Relaxed crystal structures

AgAl3Te5 (C2221), relaxed in r2SCAN:
{"group": "C222_1", "cell": {"a": 29.793, "b": 6.129, "c": 6.218}, "sites": [["Ag", "4a", 0.9448, 0, 0], ["Al", "4a", 0.748, 0, 0], ["Al", "4a", 0.1469, 0, 0], ["Al", "4a", 0.5516, 0, 0], ["Te", "8c", 0.8018, 0.2508, 0.2381], ["Te", "8c", 0.8934, 0.7257, 0.253], ["Te", "4b", 0, 0.2622, 0.25]]}

AgAl3Te5 (Cc), no spin, relaxed in r2SCAN:
{"group": "Cc", "cell": {"a": 7.385, "b": 21.82, "c": 7.426, "beta": 107.93}, "sites": [["Ag", "4a", 0, 0.4442, 0], ["Al", "4a", -0.0102, 0.048, -0.0275], ["Al", "4a", -0.016, 0.2473, -0.0077], ["Al", "4a", -0.0208, 0.6527, -0.0299], ["Te", "4a", 0.3631, 0.0546, 0.1029], ["Te", "4a", 0.3652, 0.2543, 0.109], ["Te", "4a", 0.3917, 0.4467, 0.1048], ["Te", "4a", 0.3582, 0.6466, 0.1145], ["Te", "4a", 0.3337, 0.8412, 0.1052]]}

AgAlTe2 (P41212), relaxed in r2SCAN:
{"group": "P4_12_12", "cell": {"a": 7.537, "c": 9.075}, "sites": [["Ag", "4a", 0.8266, 0.8266, 0], ["Al", "4a", 0.1764, 0.1764, 0], ["Te", "8b", 0.3241, 0.2967, 0.7595]]}

Ag2Be3Te4 (P-4m2), relaxed in r2SCAN:
{"group": "P-4m2", "cell": {"a": 4.114, "c": 12.356}, "sites": [["Ag", "1a", 0, 0, 0], ["Ag", "1b", 0.5, 0.5, 0], ["Be", "2f", 0.5, 0.5, 0.2762], ["Be", "1d", 0, 0, 0.5], ["Te", "2g", 0, 0.5, 0.1654], ["Te", "2g", 0, 0.5, 0.6122]]}

AgAl3Te5 (Cc), relaxed in r2SCAN:
{"group": "Cc", "cell": {"a": 14.711, "b": 7.501, "c": 11.144, "beta": 112.93}, "sites": [["Ag", "4a", 0.2, 0.8458, 0.4], ["Al", "4a", 0.1021, 0.3601, 0.2191], ["Al", "4a", 0.3091, 0.3152, 0.604], ["Al", "4a", 0.4066, 0.8482, 0.8111], ["Te", "4a", 0.1451, 0.8113, 0.9377], ["Te", "4a", 0.2558, 0.346, 0.1418], ["Te", "4a", 0.3628, 0.8231, 0.3346], ["Te", "4a", 0.4632, 0.3374, 0.5342], ["Te", "4a", 0.5384, 0.8153, 0.7098]]}
